Relaxed structures: amorphous Ti52Ba25Zr15Hf8 oxide

A learned potential made each cell by melting and quenching, and DFT then relaxed it at 0 K.

A cell of the glass, with its volume free (Ba9Hf3O63Ti19Zr5), relaxed in r2SCAN+rVV10:
99
Lattice="11.1129 0 0 0 11.1129 0 0 0 11.1129" pbc="T T T"
O 5.949 7.569 0.199
O 2.669 0.236 0.327
O 9.116 2.891 0.3
O 9.508 0.046 0.49
Ti 6.908 2.857 0.51
O 5.267 2.192 0.728
Ti 4.229 7.296 0.837
O 0.307 1.977 1.138
O 6.726 4.712 1.191
O 1.127 9.478 1.187
O 10.477 6.506 1.401
O 3.813 9.071 1.393
O 2.395 6.972 1.756
Ba 5.877 10.838 1.755
Ti 1.529 0.371 1.903
Zr 9.368 1.479 1.946
O 1.394 4.461 1.876
Ba 9.658 9.014 1.876
Ba 3.999 4.009 1.995
O 7.498 2.339 2.259
Ti 0.768 6.214 2.432
O 4.896 6.449 2.46
O 2.312 1.91 2.684
Ti 2.312 8.691 2.775
Ti 0.878 3.075 2.874
O 11.023 0.192 2.976
Ba 8.682 5.197 2.951
O 8.51 11.101 3.135
O 2.464 10.526 3.176
O 0.717 7.932 3.427
O 6.547 8.655 3.384
O 10.214 2.723 3.501
O 11.096 5.404 3.914
Ti 5.29 7.452 3.87
O 3.565 8.26 4.063
O 9.306 7.348 4.458
Hf 9.79 0.231 4.728
O 1.452 3.37 4.655
O 4.174 3.724 4.684
O 6.581 6.466 4.84
Ba 6.686 3.248 5.046
O 2.182 6.399 5.122
Zr 7.692 8.353 5.118
Ba 2.858 1.065 5.266
Zr 0.061 6.934 5.411
O 8.323 1.25 5.606
Ti 10.77 3.454 5.607
O 9.184 4.175 5.567
O 9.333 9.631 5.6
O 0.059 1.272 5.812
Hf 2.807 4.56 5.791
O 6.727 10.081 5.864
Ti 3.077 7.791 6.017
O 5.083 8.037 5.952
O 1.24 8.619 5.967
O 3.322 9.787 6.425
O 0.659 4.923 6.586
O 5.172 0.572 6.87
Ti 7.215 0.636 6.934
O 6.575 4.869 6.933
O 4.009 5.973 6.877
Ti 5.995 6.456 6.93
Ti 5.15 9.819 6.895
O 7.601 7.812 7.18
O 10.427 7.347 7.297
O 10.768 2.914 7.443
O 2.719 3.338 7.387
O 6.889 2.216 7.619
Hf 9.411 9.021 7.63
Ti 1.674 9.661 7.606
O 10.94 10.336 7.632
O 1.971 0.406 7.674
Ti 0.242 1.108 7.878
O 2.661 7.913 7.87
O 8.137 10.72 8.198
Ti 1.137 3.902 8.33
Ba 8.508 4.062 8.374
O 5.538 9.37 8.578
O 5.671 6.657 8.802
Zr 3.589 6.493 9.012
Ba 4.599 2.018 9.063
O 1.978 5.349 9.116
O 10.017 1.244 9.319
O 1.204 2.238 9.29
O 1.427 9.515 9.471
Zr 7.014 8.263 9.648
O 9.111 8.724 9.568
O 10.842 4.206 9.769
O 6.403 3.896 9.946
Ba 10.992 6.826 9.963
Ti 8.402 0.015 10.128
O 7.896 6.33 10.075
O 7.264 1.32 10.426
O 3.213 7.909 10.406
Ti 10.751 2.528 10.525
Ti 6.353 5.546 10.711
O 4.312 5.622 10.88
O 7.235 9.849 10.911
Ti 2.394 9.604 11

A cell of the glass, with its volume free (Ba9Hf3O65Ti19Zr6), relaxed in r2SCAN+rVV10:
102
Lattice="11.2913 0 0 0 11.2913 0 0 0 11.2913" pbc="T T T"
Ti 9.157 3.407 0.214
O 2.629 4.608 0.229
O 8.892 1.663 0.303
O 0.246 1.134 0.431
Ti 1.09 2.719 0.354
O 10.892 3.87 0.733
Ti 6.511 5.608 0.74
Hf 4.058 8.681 0.691
O 3.017 10.45 0.666
O 5.334 7.091 0.9
O 8.423 10.563 1.047
O 2.399 7.367 1.147
O 5.064 4.264 1.184
O 7.951 4.282 1.247
Zr 10.04 0.386 1.612
Ba 9.97 6.289 1.613
O 5.369 0.627 1.652
O 1.965 2.667 2.035
Ti 6.881 10.835 2.014
O 0.352 10.352 2.229
Zr 3.311 4.221 2.365
O 6.991 6.214 2.53
O 6.361 9.23 2.629
O 3.873 8.612 2.756
O 9.794 1.79 2.914
O 1.714 5.446 3.019
Ti 2.715 7.064 3.044
Ti 5.756 7.435 3.028
Ba 6.564 3.082 3.212
Ba 2.864 11.149 3.235
O 4.238 6.094 3.265
O 7.326 0.526 3.479
O 10.817 7.805 3.499
O 9.448 10.446 3.715
Ti 11.036 9.577 3.751
O 3.968 3.269 3.913
O 10.121 5.063 4.006
Ba 0.486 3.058 4.138
Ti 9.117 0.89 4.49
O 1.939 7.487 4.642
O 6.158 7.633 4.791
O 8.735 2.85 5.034
Hf 0.111 6.394 5.008
O 0.853 10.055 5.134
O 10.792 0.95 5.237
O 7.139 5.203 5.275
Ti 8.873 4.76 5.405
Ba 6.445 10.145 5.492
O 3.45 9.726 5.585
O 0.941 4.898 5.978
O 8.226 0.624 6.117
O 9.523 6.444 6.06
Ti 2.019 8.606 6.206
Ba 3.661 4.566 6.318
Ti 6.858 6.765 6.319
O 0.195 7.811 6.522
O 4.932 0.854 6.554
O 7.84 8.318 6.84
Zr 0.28 0.078 6.975
O 2.099 1.168 7.03
Ti 8.819 2.225 6.955
O 5.239 6.571 7.067
O 8.966 4.106 7.172
Ti 9.722 8.178 7.236
Hf 3.524 10.89 7.246
O 2.795 7.363 7.318
O 1.743 9.846 7.608
O 10.192 9.936 7.562
O 10.329 1.669 7.681
O 5.942 3.747 7.667
O 4.676 9.278 8.034
O 7.568 6.013 8.126
Zr 5.563 1.783 8.249
O 7.664 2.206 8.401
O 3.652 2.951 8.546
Ba 11.09 5.013 8.46
Ti 4.244 7.367 8.47
Ti 7.363 4.284 8.715
O 6.473 11.202 8.662
O 9.701 7.438 8.856
Ti 2.096 1.722 9.023
O 0.794 0.427 9.092
O 3.721 0.355 9.142
Ti 6.092 9.585 9.345
O 3.645 5.693 9.382
O 5.945 7.616 9.409
Ba 8.968 0.179 9.508
Ti 7.835 7.319 9.533
O 1.048 3.063 9.693
O 7.87 9.162 9.672
O 8.929 4.081 9.851
O 6.219 4.75 10.218
O 3.268 8.064 10.171
Ba 1.031 9.476 10.195
O 5.468 2.11 10.323
Zr 4.265 3.883 10.324
O 0.771 6.616 10.326
Ti 2.397 6.357 10.796
O 2.893 2.016 10.946
O 5.426 9.978 11.023
Zr 4.347 0.573 11.171
O 7.952 6.644 11.183

A cell of the glass, with its volume free (Ba9Hf3O63Ti19Zr5), relaxed in r2SCAN+rVV10:
99
Lattice="11.0719 0 0 0 11.0719 0 0 0 11.0719" pbc="T T T"
O 9.984 8.05 0.008
O 1.6 8.179 0.024
O 8.579 3.191 0.09
Ba 3.949 6.781 0.107
Ti 0.291 0.724 0.163
Ti 1.808 3.277 0.214
O 7.414 8.951 0.217
Ti 9.114 9.618 0.305
O 1.906 5.139 0.547
Zr 0.303 6.395 0.499
O 6.799 1.438 0.643
O 9.425 0.615 0.855
O 3.412 2.87 0.926
O 0.248 2.652 1.018
Ba 7.888 6.364 1.053
O 0.927 10.655 1.463
Ba 4.51 0.303 1.721
O 6.429 4.214 1.685
O 3.519 8.861 1.659
Ti 7.363 2.743 1.827
O 10.422 5.041 1.84
Ti 1.65 8.986 1.907
O 5.585 7.153 2.054
O 0.667 7.459 2.19
O 9.338 9.74 2.248
Ti 9.655 0.575 2.803
Ti 10.735 3.602 2.83
O 8.945 2.493 2.912
Ti 4.483 7.94 3.121
Ba 4.117 3.917 3.208
O 6.309 2.078 3.276
O 1.403 3.533 3.398
O 8.946 7.128 3.438
O 0.033 1.293 3.474
O 2.002 9.083 3.72
O 3.038 0.799 3.825
O 3.389 6.525 3.836
Ti 9.111 8.811 3.933
O 4.791 9.666 3.997
O 8.671 0.167 4.285
O 10.316 4.494 4.557
Hf 1.587 1.862 4.697
Ba 0.78 6.771 4.657
O 5.554 7.452 4.667
Hf 7.426 1.662 4.916
O 10.522 8.936 4.926
Zr 2.954 10.181 5.044
Ba 7.57 5.959 5.166
O 5.042 4.932 5.443
O 7.868 8.742 5.357
O 6.249 0.151 5.517
Ti 4.113 6.516 5.588
Zr 6.02 9.197 5.74
O 3.032 2.785 5.765
O 8.368 3.456 5.776
O 1.468 0.157 5.868
O 3.085 8.169 6.108
O 0.233 2.562 6.28
O 6.011 2.558 6.336
Ti 10.219 3.922 6.273
O 2.749 5.432 6.575
Hf 4.293 3.68 6.944
O 4.311 10.296 6.88
O 8.006 1.303 6.952
Ba 9.599 10.34 6.99
O 5.347 7.291 7.056
O 10.964 5.516 7.156
Ti 7.571 3.118 7.515
Zr 5.87 0.7 7.567
O 6.845 9.799 7.729
O 6.242 4.568 7.862
Zr 3.763 8.593 8.025
Ba 1.898 1.31 8.119
O 4.383 1.955 8.13
O 8.134 6.646 8.119
O 9.221 3.84 8.171
Ti 2.001 5.44 8.303
O 10.374 8.216 8.275
Ti 6.384 6.391 8.527
Ti 10.023 6.443 8.535
O 2.024 9.482 8.631
O 3.095 6.82 8.73
O 3.221 4.166 8.754
O 7.105 2.043 9.031
O 0.721 6.593 9.405
O 5.397 8.184 9.361
O 0.77 3.806 9.581
Ti 0.671 8.72 9.575
Ti 6.599 9.628 9.603
O 5.433 10.926 9.649
O 10.058 1.707 9.689
O 8.316 10.658 9.808
Ti 10.022 3.591 9.908
O 10.917 10.298 10.13
O 9.753 5.513 10.221
O 6.186 5.83 10.175
Ba 5.321 3.36 10.299
Ti 8.278 1.375 10.416
O 1.814 1.388 10.578

A cell of the glass, with its volume free (Ba9Hf3O65Ti19Zr6), relaxed in r2SCAN+rVV10:
102
Lattice="11.2638 0 0 0 11.2638 0 0 0 11.2638" pbc="T T T"
Ba 2.769 3.909 0.143
O 7.072 10.742 0.137
O 10.004 7.139 0.424
O 1.279 10.978 0.446
Ba 4.958 0.951 0.757
Ti 0.336 1.316 0.756
O 9.559 9.926 0.808
O 7.396 2.115 0.926
Zr 3.432 7.613 1.018
Hf 8.635 0.478 1.073
Ba 10.708 4.896 1.246
O 8.157 4.79 1.419
O 3.937 9.571 1.381
Ti 7.051 6.364 1.796
O 5.003 3.69 1.91
O 1.126 2.412 1.982
O 10.254 1.186 2.086
O 5.104 6.902 2.052
Hf 6.935 3.425 2.329
O 2.747 5.715 2.407
O 7.852 7.746 2.411
O 1.984 8.241 2.374
O 3.384 0.602 2.629
Ti 2.606 10.296 2.613
O 7.916 11.224 2.896
Ba 10.304 8.86 3.041
O 11.232 6.442 3.228
Ba 5.984 9.293 3.238
O 0.918 10.916 3.267
Zr 4.515 5.176 3.365
O 6.577 5.232 3.383
Ti 0.481 1.404 3.649
Ti 1.773 6.752 3.68
O 6.808 2.473 4.044
O 3.393 9.857 4.308
O 10.068 4.004 4.386
Ti 8.422 0.303 4.641
O 3.692 6.609 4.746
O 10.175 1.392 4.769
O 1.575 2.005 4.862
O 4.546 3.852 4.915
Ti 10.76 5.568 4.908
Ba 4.188 1.107 4.965
O 1.358 5.479 4.95
O 1.299 8.167 5.046
O 9.322 10.169 5.051
O 6.708 10.848 5.339
O 9.592 6.807 5.554
Zr 6.472 3.586 5.697
O 5.304 8.469 5.779
Ti 2.498 9.209 5.778
O 8.106 1.737 6.027
O 6.129 5.757 6.007
Zr 9.878 2.879 6.171
Ti 4.649 6.805 6.299
O 1.428 10.579 6.395
O 8.223 4.28 6.496
Ba 2.357 4.03 6.67
Ti 6.377 9.643 6.699
O 10.917 4.7 6.784
O 7.716 8.351 6.761
Zr 8.048 6.374 6.895
O 5.853 2.326 7.211
Ba 10.265 9.077 7.206
O 3.028 1.711 7.282
O 4.794 10.744 7.32
O 3.204 8.444 7.391
Ti 1.472 0.738 7.532
O 0.233 2.236 7.478
O 3.79 5.985 7.702
Ti 7.573 1.283 7.776
O 7.81 10.735 7.989
O 0.64 7.121 8.127
O 9.006 2.219 8.334
Ti 11.019 5.504 8.436
O 6.635 6.184 8.536
O 9.331 6.33 8.465
Hf 4.508 1.21 8.599
O 5.864 8.985 8.572
O 0.199 0.224 8.854
Ti 3.963 9.481 8.881
O 2.643 11.121 8.896
Zr 2.432 6.826 9.031
O 1.509 4.972 9.052
O 6.576 1.158 9.352
Ti 10.737 2.251 9.394
O 10.332 4.046 9.681
Ti 6.326 7.422 9.747
Ti 6.762 10.438 9.675
O 10.939 9.17 9.828
O 2.349 8.883 9.872
O 4.865 10.771 9.944
O 4.2 2.44 10.044
Ba 7.665 4.141 9.989
O 7.815 8.675 10.014
Ti 1.136 10.279 10.014
O 4.462 7.779 10.109
O 0.946 2.308 10.53
O 9.908 1.374 10.854
Ti 9.532 8.583 10.87
O 2.389 6.434 11.05
O 6.689 6.409 11.216

A cell of the glass, with its volume free (Ba9Hf3O63Ti19Zr5), relaxed in r2SCAN+rVV10:
99
Lattice="11.0964 0 0 0 11.0964 0 0 0 11.0964" pbc="T T T"
O 1.596 1.782 0.148
O 8.692 10.384 0.07
O 7.965 7.51 0.264
O 2.726 7.906 0.361
O 2.398 4.543 0.468
Zr 4.591 8.676 0.48
Ti 0.693 3.35 0.618
O 6.327 4.329 0.598
O 6.251 10.042 0.565
O 3.826 10.557 0.916
O 6.403 1.49 0.974
O 8.724 4.895 1.054
O 10.107 2.457 1.184
Hf 8.015 2.866 1.206
Ti 7.227 5.953 1.164
Ti 7.985 9.12 1.178
Ti 1.521 6.181 1.261
O 5.511 6.93 1.342
Hf 2.076 0.31 1.44
O 11.051 10.89 1.651
O 0.313 4.946 1.756
Ti 5.186 0.342 2.002
Ba 4.371 4.033 2.241
O 9.523 8.881 2.215
O 3.718 1.481 2.256
O 0.791 7.678 2.447
O 2.794 6.106 2.615
O 4.431 8.743 2.584
O 8.465 1.347 2.785
Ti 10.502 1.395 2.803
O 1.187 1.774 2.791
O 7.015 9.011 2.762
O 7.21 3.539 2.982
O 7.247 6.234 2.964
Ti 11 9.287 3.125
O 1.87 9.928 3.103
Ti 5.924 7.615 3.177
Hf 2.726 7.995 3.361
Ba 9.873 5.901 3.525
O 5.411 0.043 3.678
O 10.13 2.53 4.222
Ti 8.087 2.596 4.217
O 10.452 10.978 4.216
O 4.441 7.12 4.421
Ba 2.958 0.887 4.718
O 10.362 8.331 4.711
Ba 7.664 10.359 4.84
O 6.702 7.902 5.06
O 8.673 4.064 5.217
O 1.983 7.757 5.219
O 6.758 1.783 5.257
O 4.469 3.377 5.633
O 0.175 4.838 5.612
Ti 5.133 8.081 5.912
O 3.821 9.486 5.915
Ti 10.619 0.413 6.004
Ti 10.348 3.43 6.043
Ba 2.635 5.294 6.066
O 0.552 1.94 6.333
O 1.183 10.503 6.257
O 9.09 1.371 6.471
Ti 5.55 2.297 6.493
Ba 7.271 5.543 6.489
Ti 10.292 8.281 6.564
Ti 2.062 9 6.59
O 9.677 9.954 6.867
O 4.402 0.896 7.092
O 4.909 6.691 7.065
O 5.999 9.393 7.141
O 9.08 7.218 7.286
O 0.768 8.025 7.592
O 6.619 3.125 7.748
O 9.591 3.714 7.763
Ti 4.529 10.272 7.766
O 2.197 4.065 8.253
O 2.867 9.424 8.289
Zr 8.764 1.976 8.468
Ba 1.982 1.558 8.728
O 2.865 6.699 8.839
Ti 4.826 6.472 8.94
Ba 7.824 8.957 8.938
O 7.314 0.532 8.994
O 6.598 5.668 8.998
O 10.326 0.941 9.185
O 4.874 10.506 9.512
Zr 6.063 3.786 9.714
Ti 2.279 5.075 9.677
Ba 9.652 5.654 9.665
Zr 1.545 8.349 9.737
O 4.274 4.856 9.768
O 5.305 7.93 9.784
O 5.033 2.046 9.855
O 10.638 8.856 9.854
O 0.363 3.879 10.107
O 7.998 2.959 10.174
Ti 6.062 0.599 10.297
O 0.92 6.447 10.462
O 1.544 10.272 10.67
Zr 10.612 10.682 10.677

A cell of the glass, with its volume free (Ba10Hf2O64Ti19Zr6), relaxed in r2SCAN+rVV10:
101
Lattice="11.3261 0 0 0 11.3261 0 0 0 11.3261" pbc="T T T"
O 6.101 4.559 0.179
O 3.533 5.503 0.232
O 9.524 9.148 0.299
Ti 7.331 3.275 0.519
O 8.837 4.348 0.774
Ba 2.131 3.147 0.918
O 4.134 7.906 0.904
O 6.799 9.121 1.065
O 4.488 10.823 1.101
Ba 10.988 7.242 1.411
Ti 2.494 10.413 1.449
O 8.226 0.189 1.518
Ti 8.431 9.75 1.556
Zr 6.074 0.735 1.721
O 1.818 0.639 1.845
Ti 4.215 6.13 1.904
O 7.038 2.591 2.144
O 6.021 6.534 2.101
O 1.258 9.084 2.125
O 2.009 6.228 2.438
Zr 5.234 8.948 2.394
O 4.59 1.832 2.718
O 3.836 4.469 2.712
O 3.44 9.68 3.122
O 9.136 8.963 3.158
O 6.193 10.748 3.283
O 0.972 3.747 3.407
O 4.119 7.224 3.473
Zr 2.193 8.049 3.624
Ti 2.28 4.947 3.792
Ti 4.814 3.166 3.949
Ti 6.442 6.421 4.035
O 6.285 8.429 4.048
O 6.046 4.572 4.116
O 10.427 1.488 4.188
O 8.218 6.52 4.268
O 11.296 7.396 4.256
Ba 8.171 2.88 4.531
Ti 9.573 8.019 4.65
Ba 3.509 0.22 4.786
O 3.14 3.314 4.858
Ti 7.023 10.04 4.867
Zr 0.547 2.562 5.015
O 8.425 11.228 5.042
O 5.726 2.083 5.218
O 2.151 6.094 5.171
Ti 10.294 11.271 5.305
O 1.07 0.565 5.498
O 10.387 3.917 5.468
O 2.132 8.791 5.482
O 10.598 9.398 5.689
O 8.03 8.684 5.835
O 6.007 6.599 5.909
O 5.779 10.677 6.04
O 9.715 6.864 6.418
Zr 0.731 7.622 6.352
Ti 7.662 6.91 6.651
O 8.093 4.905 6.843
Ti 10.076 4.999 6.824
O 10.268 0.572 6.946
Ti 5.887 1.131 6.952
O 1.019 2.692 7.1
Ba 3.483 4.411 7.17
O 0.462 5.668 7.183
Ba 4.531 8.428 7.204
O 4.29 1.593 7.396
Zr 0.98 0.535 7.627
O 7.353 2.205 7.698
O 2.469 10.511 7.832
O 2.232 7.423 7.93
O 7.22 7.644 8.167
Ba 9.149 9.626 8.173
Ti 7.492 4.039 8.424
O 10.227 3.963 8.418
O 11.29 8.095 8.368
O 6.282 0.083 8.571
O 5.76 4.255 8.659
Ti 0.629 3.184 8.971
O 0.123 10.607 8.968
Hf 0.755 6.339 9.128
Hf 1.623 9.272 9.223
O 1.77 4.546 9.29
O 1.419 1.591 9.383
Ti 7.447 1.201 9.492
O 8.292 5.345 9.469
O 4.589 6.373 9.456
O 3.761 8.945 9.661
O 8.82 0.248 9.783
Ba 4.009 0.456 9.863
O 8.168 2.967 10.033
Ti 4.706 4.574 10.324
O 3.89 3.049 10.36
Ti 9.651 4.377 10.44
O 10.688 5.91 10.517
O 1.655 7.494 10.541
Ti 3.537 7.405 10.555
O 11.058 3.115 10.677
Ba 7.091 7.121 10.766
O 1.895 10.281 11.005
O 6.417 1.521 11.121
Ba 10.882 0.359 11.321
